Relaxed structures from a DFT study of MoO adsorbed on Si-terminated Mo3Si(110)

They can include metastable forms and reference structures, such as a clean host or a free molecule. Learned potentials proposed many of the starting structures, and made any amorphous part.

A slab (Mo49OSi24), relaxed in rev-vdW-DF2 with the first 32 atoms held:
74
Lattice="11.9807 0 0 -3.9936 11.2955 0 0 0 22.5" pbc="T T F"
Si 5.99 0 6
Si 9.984 1.412 6
Si 1.997 2.824 6
Si 5.99 4.236 6
Si -1.997 5.648 6
Si 1.997 7.06 6
Si 5.99 8.472 6
Si -1.997 9.884 6
Mo 0.499 0.706 6.865
Mo 3.494 0.706 6.865
Mo -0.499 3.53 6.865
Mo 8.486 3.53 6.865
Mo 4.493 6.354 6.865
Mo 7.488 6.354 6.865
Mo 0.499 9.178 6.865
Mo 3.494 9.178 6.865
Mo 7.987 0.706 7.729
Mo 5.99 2.118 7.729
Mo 3.994 3.53 7.729
Mo 1.997 4.942 7.729
Mo 0 6.354 7.729
Mo -1.997 7.766 7.729
Mo 7.987 9.178 7.729
Mo 5.99 10.589 7.729
Mo 1.498 2.118 8.594
Mo 10.483 2.118 8.594
Mo 6.489 4.942 8.594
Mo 9.485 4.942 8.594
Mo 2.496 7.766 8.594
Mo 5.491 7.766 8.594
Mo -1.498 10.589 8.594
Mo 1.498 10.589 8.594
Si 11.97 0.009 9.442
Si 3.995 1.414 9.444
Si 7.993 2.822 9.424
Si -0.021 4.223 9.438
Si 3.99 5.652 9.424
Si 7.968 7.033 9.434
Si 0.012 8.464 9.442
Si 3.989 9.86 9.438
Mo 9.419 0.609 10.316
Mo 6.561 0.774 10.32
Mo 2.536 3.62 10.32
Mo 1.428 6.26 10.316
Mo -2.522 9.141 10.26
Mo 5.433 3.448 10.356
Mo -1.482 6.429 10.375
Mo 6.556 9.217 10.375
Mo 7.972 4.885 11.114
Mo 5.942 6.32 11.115
Mo 2.006 0.727 11.157
Mo -0.001 2.116 11.162
Mo 9.975 3.504 11.159
Mo 3.972 7.748 11.159
Mo 1.995 9.176 11.162
Mo 0.017 10.606 11.157
Mo 8.457 7.724 12.014
Mo 4.447 2.054 12.106
Mo 7.543 2.159 12.099
Mo 0.396 4.891 12.112
Mo 3.515 5.008 12.099
Mo -0.458 7.856 12.075
Mo 4.479 10.476 12.112
Mo 7.559 10.658 12.075
Si 6.059 0.053 12.694
Si 9.941 1.32 12.692
Si 2.024 2.906 12.693
Si 1.924 6.988 12.692
Si -2.028 9.839 12.676
Si 5.965 4.2 12.759
Si 9.89 5.691 12.791
Si 6.063 8.398 12.791
Mo 7.326 6.123 13.718
O 7.238 5.998 15.419

A slab (Mo49OSi24), relaxed in rev-vdW-DF2 with the first 32 atoms held:
74
Lattice="11.9807 0 0 -3.9936 11.2955 0 0 0 22.5" pbc="T T F"
Si 5.99 0 6
Si 9.984 1.412 6
Si 1.997 2.824 6
Si 5.99 4.236 6
Si -1.997 5.648 6
Si 1.997 7.06 6
Si 5.99 8.472 6
Si -1.997 9.884 6
Mo 0.499 0.706 6.865
Mo 3.494 0.706 6.865
Mo -0.499 3.53 6.865
Mo 8.486 3.53 6.865
Mo 4.493 6.354 6.865
Mo 7.488 6.354 6.865
Mo 0.499 9.178 6.865
Mo 3.494 9.178 6.865
Mo 7.987 0.706 7.729
Mo 5.99 2.118 7.729
Mo 3.994 3.53 7.729
Mo 1.997 4.942 7.729
Mo 0 6.354 7.729
Mo -1.997 7.766 7.729
Mo 7.987 9.178 7.729
Mo 5.99 10.589 7.729
Mo 1.498 2.118 8.594
Mo 10.483 2.118 8.594
Mo 6.489 4.942 8.594
Mo 9.485 4.942 8.594
Mo 2.496 7.766 8.594
Mo 5.491 7.766 8.594
Mo -1.498 10.589 8.594
Mo 1.498 10.589 8.594
Si 11.971 0.009 9.444
Si 3.993 1.409 9.445
Si 7.995 2.828 9.43
Si -0.015 4.224 9.441
Si 3.987 5.656 9.42
Si 7.969 7.043 9.429
Si 0.014 8.468 9.447
Si 3.984 9.862 9.441
Mo -2.515 9.142 10.248
Mo 9.421 0.617 10.314
Mo 6.557 0.783 10.325
Mo 2.548 3.618 10.322
Mo 1.423 6.264 10.315
Mo 5.44 3.453 10.354
Mo -1.486 6.425 10.362
Mo 6.547 9.227 10.374
Mo 7.991 4.905 11.124
Mo 5.944 6.326 11.09
Mo 2.005 0.716 11.161
Mo 0.005 2.121 11.159
Mo 9.977 3.524 11.168
Mo 3.971 7.741 11.162
Mo 1.992 9.178 11.167
Mo 0.013 10.6 11.165
Mo 8.397 7.693 12.013
Mo 4.449 2.05 12.114
Mo 7.541 2.17 12.105
Mo 0.431 4.882 12.114
Mo 3.525 5.012 12.103
Mo -0.506 7.803 12.103
Mo 4.482 10.486 12.111
Mo 7.553 10.656 12.073
Si 6.059 0.057 12.696
Si 9.943 1.333 12.688
Si 2.038 2.894 12.695
Si 1.918 6.995 12.687
Si -2.054 9.805 12.684
Si 5.949 4.202 12.761
Si 6.037 8.413 12.823
Si -1.957 5.647 12.893
Mo 7.442 6.098 13.568
O 9.104 5.523 14.339

A slab (Mo49OSi24), relaxed in rev-vdW-DF2 with the first 32 atoms held:
74
Lattice="11.9807 0 0 -3.9936 11.2955 0 0 0 22.5" pbc="T T F"
Si 5.99 0 6
Si 9.984 1.412 6
Si 1.997 2.824 6
Si 5.99 4.236 6
Si -1.997 5.648 6
Si 1.997 7.06 6
Si 5.99 8.472 6
Si -1.997 9.884 6
Mo 0.499 0.706 6.865
Mo 3.494 0.706 6.865
Mo -0.499 3.53 6.865
Mo 8.486 3.53 6.865
Mo 4.493 6.354 6.865
Mo 7.488 6.354 6.865
Mo 0.499 9.178 6.865
Mo 3.494 9.178 6.865
Mo 7.987 0.706 7.729
Mo 5.99 2.118 7.729
Mo 3.994 3.53 7.729
Mo 1.997 4.942 7.729
Mo 0 6.354 7.729
Mo -1.997 7.766 7.729
Mo 7.987 9.178 7.729
Mo 5.99 10.589 7.729
Mo 1.498 2.118 8.594
Mo 10.483 2.118 8.594
Mo 6.489 4.942 8.594
Mo 9.485 4.942 8.594
Mo 2.496 7.766 8.594
Mo 5.491 7.766 8.594
Mo -1.498 10.589 8.594
Mo 1.498 10.589 8.594
Si 0.017 0.013 9.448
Si 3.982 1.401 9.437
Si 7.988 2.823 9.441
Si 0.007 4.224 9.443
Si 3.999 5.664 9.436
Si 7.974 7.062 9.428
Si 0.01 8.479 9.45
Si 4 9.876 9.415
Mo 9.436 0.619 10.321
Mo 5.423 3.45 10.315
Mo 2.551 3.616 10.315
Mo -1.462 6.394 10.27
Mo 6.556 9.276 10.315
Mo 6.551 0.774 10.353
Mo 1.434 6.311 10.37
Mo -2.524 9.096 10.363
Mo 7.974 4.924 11.148
Mo 4.017 7.782 11.148
Mo 2.031 9.197 11.1
Mo 0.011 10.619 11.134
Mo 2.008 0.715 11.184
Mo -0.002 2.112 11.167
Mo 9.979 3.521 11.158
Mo 5.989 6.348 11.15
Mo 8.402 7.652 12.039
Mo 4.443 2.079 12.102
Mo 7.553 2.22 12.098
Mo 0.42 4.885 12.083
Mo 3.516 5.037 12.099
Mo -0.455 7.866 12.065
Mo 4.46 10.524 12.111
Mo 7.539 10.634 12.14
Si 9.944 1.343 12.697
Si 2.032 2.916 12.693
Si 5.926 4.18 12.688
Si -1.963 5.729 12.696
Si 6.038 8.534 12.692
Si 6.056 0.121 12.777
Si 1.988 7.08 12.809
Si -2.074 9.866 12.791
Mo 0.994 9.316 13.533
O -0.978 9.202 13.938

A slab (Mo49OSi24), relaxed in rev-vdW-DF2 with the first 32 atoms held:
74
Lattice="11.9807 0 0 -3.9936 11.2955 0 0 0 22.5" pbc="T T F"
Si 5.99 0 6
Si 9.984 1.412 6
Si 1.997 2.824 6
Si 5.99 4.236 6
Si -1.997 5.648 6
Si 1.997 7.06 6
Si 5.99 8.472 6
Si -1.997 9.884 6
Mo 0.499 0.706 6.865
Mo 3.494 0.706 6.865
Mo -0.499 3.53 6.865
Mo 8.486 3.53 6.865
Mo 4.493 6.354 6.865
Mo 7.488 6.354 6.865
Mo 0.499 9.178 6.865
Mo 3.494 9.178 6.865
Mo 7.987 0.706 7.729
Mo 5.99 2.118 7.729
Mo 3.994 3.53 7.729
Mo 1.997 4.942 7.729
Mo 0 6.354 7.729
Mo -1.997 7.766 7.729
Mo 7.987 9.178 7.729
Mo 5.99 10.589 7.729
Mo 1.498 2.118 8.594
Mo 10.483 2.118 8.594
Mo 6.489 4.942 8.594
Mo 9.485 4.942 8.594
Mo 2.496 7.766 8.594
Mo 5.491 7.766 8.594
Mo -1.498 10.589 8.594
Mo 1.498 10.589 8.594
Si 0.024 0.011 9.442
Si 3.982 1.406 9.43
Si 7.987 2.824 9.441
Si 0.012 4.226 9.439
Si 3.996 5.675 9.442
Si 7.974 7.068 9.439
Si 3.992 9.871 9.43
Si 0.019 8.498 9.45
Mo 9.441 0.622 10.311
Mo 6.54 0.779 10.348
Mo 5.426 3.461 10.311
Mo 2.558 3.626 10.315
Mo -1.474 6.388 10.252
Mo 6.559 9.269 10.315
Mo 1.435 6.305 10.372
Mo -2.522 9.102 10.372
Mo 9.98 3.508 11.146
Mo 7.967 4.931 11.146
Mo 2.018 0.72 11.173
Mo 0.008 2.111 11.156
Mo 5.981 6.359 11.156
Mo 3.999 7.791 11.172
Mo 2.034 9.231 11.171
Mo 0.037 10.643 11.17
Mo -0.499 7.767 12.016
Mo 4.456 2.089 12.088
Mo 7.539 2.192 12.102
Mo 0.43 4.871 12.08
Mo 3.51 5.049 12.115
Mo 8.441 7.678 12.08
Mo 4.476 10.546 12.088
Mo 7.582 10.64 12.115
Si 9.96 1.339 12.686
Si 2.044 2.909 12.688
Si 5.929 4.19 12.686
Si -1.985 5.666 12.671
Si 6.054 8.545 12.688
Si 1.918 7.086 12.808
Si -1.946 9.819 12.808
Si 6.103 0.161 12.88
Mo 0.639 9.375 13.501
O 1.618 10.765 14.374
